Relaxed surfaces of Zn3TeSe2 (Cc)

Miller indices refer to the conventional cell with roughly a = 7.2 Å, b = 12.5 Å, c = 7.2 Å, beta = 109.4°. A slab's termination, or an adsorbate's site, needn't be the most stable one. Unless it was free, the lattice is the bulk crystal's, which may come from another functional.

A (010) slab (8 Se, 4 Te and 12 Zn atoms), relaxed in r2SCAN+rVV10:
24
Lattice="7.0476 0 0 -2.3412 6.6515 0 0 0 24.4676" pbc="T T F"
Te -0.031 2.638 6.845
Se 2.354 5.917 6.96
Zn 6.765 0.214 7.624
Zn 2.166 3.659 7.687
Zn 3.56 0.083 8.941
Zn -1.101 3.388 9.113
Se -1.078 5.868 9.148
Se 3.615 2.536 9.231
Zn 0.151 0.119 11.14
Te 2.414 5.882 11.141
Se 0.075 2.56 11.153
Zn 2.435 3.267 11.279
Zn -1.089 3.267 13.189
Zn 3.675 0.119 13.328
Se 3.598 2.56 13.315
Te -1.11 5.882 13.326
Se 0.091 2.536 15.237
Se 2.446 5.868 15.319
Zn 2.423 3.388 15.354
Zn 0.036 0.083 15.526
Zn 3.241 0.214 16.844
Zn 5.689 3.659 16.78
Se -1.17 5.917 17.508
Te 3.492 2.638 17.622

A (101) slab (20 Se, 10 Te and 30 Zn atoms), relaxed in r2SCAN+rVV10 with the first 12 atoms held:
60
Lattice="11.5062 0 0 0 12.2202 0 0 0 22.5987" pbc="T T F"
Zn 11.505 7.116 11.204
Zn 5.752 11.214 11.204
Te 1.381 1.042 11.296
Se 7.136 1.012 11.3
Zn 5.636 2.944 11.299
Zn 11.39 3.166 11.299
Se 1.383 5.098 11.3
Te 7.134 5.068 11.296
Se 1.396 9.114 11.297
Se 7.149 9.216 11.297
Zn 5.716 7.252 11.395
Zn 11.469 11.079 11.395
Te 7.222 1.045 6.912
Te 1.469 5.065 6.912
Se 1.526 1.021 7.041
Se 7.279 5.089 7.041
Se 7.265 9.127 7.082
Se 1.512 9.204 7.082
Zn 6.181 7.1 7.64
Zn 0.428 11.23 7.64
Zn 0.282 2.939 7.715
Zn 6.036 3.171 7.715
Zn 0.319 7.231 7.686
Zn 6.072 11.1 7.686
Zn 2.857 1.007 9.077
Zn 8.61 5.103 9.077
Zn 8.477 1.128 9.217
Zn 2.724 4.982 9.217
Se 10.007 7.125 9.243
Zn 8.476 9.06 9.19
Zn 2.723 9.27 9.19
Se 4.254 11.205 9.243
Se 4.231 3.028 9.282
Se 9.984 3.082 9.282
Te 4.217 7.136 9.268
Te 9.97 11.194 9.268
Se 9.979 3.038 13.31
Se 4.226 3.072 13.31
Se 4.216 7.128 13.338
Te 10.007 7.13 13.343
Te 4.254 11.2 13.343
Se 9.969 11.202 13.338
Zn 8.565 1.017 13.361
Zn 2.811 5.093 13.361
Zn 2.723 9.085 13.406
Zn 8.476 9.245 13.406
Zn 2.76 1.115 13.546
Zn 8.513 4.995 13.546
Zn 0.27 2.979 14.886
Zn 6.024 3.131 14.886
Zn 6.072 7.124 14.855
Zn 0.319 11.206 14.855
Zn 0.425 7.21 15.017
Zn 6.178 11.12 15.017
Se 7.266 9.081 15.511
Se 1.513 9.249 15.511
Se 1.397 0.994 15.55
Se 7.15 5.116 15.55
Te 7.342 1.074 15.688
Te 1.589 5.036 15.688

A (33-1) slab (20 Se, 10 Te and 30 Zn atoms), relaxed in r2SCAN+rVV10 with the first 12 atoms held:
60
Lattice="7.0544 0 0 -0.0159 19.9434 0 0 0 22.5941" pbc="T T F"
Zn 6.737 3.326 11.202
Zn 2.016 6.526 11.205
Se 4.452 2.459 11.297
Se 6.756 5.778 11.285
Te 2.08 9.111 11.289
Zn 4.578 9.85 11.328
Te 4.47 12.435 11.313
Zn 6.922 13.297 11.313
Se 6.837 15.75 11.336
Se 2.099 19.079 11.304
Zn 4.4 0.013 11.38
Zn 2.056 16.633 11.392
Te 4.308 2.565 6.905
Te 6.765 5.905 6.945
Se 2.101 9.209 7.1
Se 4.426 12.416 7.055
Se 6.678 15.749 7.069
Se 1.878 19.17 7.055
Zn 4.016 0.124 7.588
Zn 1.645 16.875 7.624
Zn 6.583 3.458 7.673
Zn 1.913 6.927 7.745
Zn 6.457 13.472 7.734
Zn 4.165 10.167 7.786
Zn 0.913 9.961 9.083
Zn 3.256 13.131 9.056
Zn 1.051 0.004 9.21
Zn 3.307 3.293 9.223
Zn 5.656 6.605 9.219
Te 3.256 15.727 9.243
Zn 5.767 16.453 9.208
Se 0.98 2.472 9.294
Se 3.329 5.766 9.286
Se 5.678 9.073 9.282
Se 0.917 12.412 9.255
Te 5.638 19.061 9.271
Te 0.949 2.44 13.316
Se 0.936 12.433 13.348
Se 3.275 15.726 13.327
Se 5.633 19.021 13.288
Te 3.31 5.784 13.359
Zn 5.771 6.643 13.414
Se 5.689 9.099 13.372
Zn 5.609 16.544 13.373
Zn 0.926 19.771 13.386
Zn 3.448 3.185 13.45
Zn 0.929 9.978 13.508
Zn 3.247 13.262 13.516
Zn 4.081 10.126 14.832
Zn 4.298 0.216 14.898
Zn 6.396 13.37 14.866
Zn 1.845 16.733 14.945
Zn 6.47 3.64 14.971
Zn 1.705 6.942 14.981
Se 4.463 2.5 15.544
Se 4.327 12.399 15.511
Se 6.687 5.934 15.555
Se 1.999 9.23 15.558
Te 6.634 15.785 15.667
Te 2.054 19.162 15.684

A (010) slab (12 Se, 6 Te and 18 Zn atoms), relaxed in r2SCAN+rVV10 with the first 12 atoms held:
36
Lattice="7.0476 0 0 -2.3412 6.6515 0 0 0 30.5777" pbc="T T F"
Se 3.535 2.599 13.246
Zn 5.874 3.321 13.24
Te -1.163 5.922 13.276
Zn 3.602 0.171 13.375
Se 0.021 2.589 15.238
Zn 2.312 3.465 15.178
Se 2.374 5.914 15.34
Zn -0.041 0.139 15.4
Zn -1.092 3.497 17.202
Te 3.532 2.596 17.302
Se -1.159 5.924 17.332
Zn 1.18 6.646 17.338
Te -0.114 2.693 6.838
Se 2.277 5.971 6.957
Zn 6.686 0.271 7.617
Zn 2.087 3.711 7.665
Zn 3.49 0.129 8.949
Zn -1.171 3.437 9.118
Se -1.151 5.918 9.129
Se 3.543 2.586 9.198
Zn 0.072 0.18 11.107
Se -0.009 2.617 11.167
Zn 2.351 3.321 11.225
Te 2.338 5.937 11.158
Te -0.015 2.612 19.42
Se 2.344 5.943 19.411
Zn 4.704 6.647 19.353
Zn 2.425 3.506 19.471
Se 3.543 2.593 21.449
Se -1.152 5.912 21.38
Zn 3.524 0.111 21.459
Zn -1.204 3.455 21.629
Zn 6.782 0.386 22.913
Zn 1.992 3.596 22.961
Se -0.076 2.646 23.621
Te 2.24 6.019 23.74
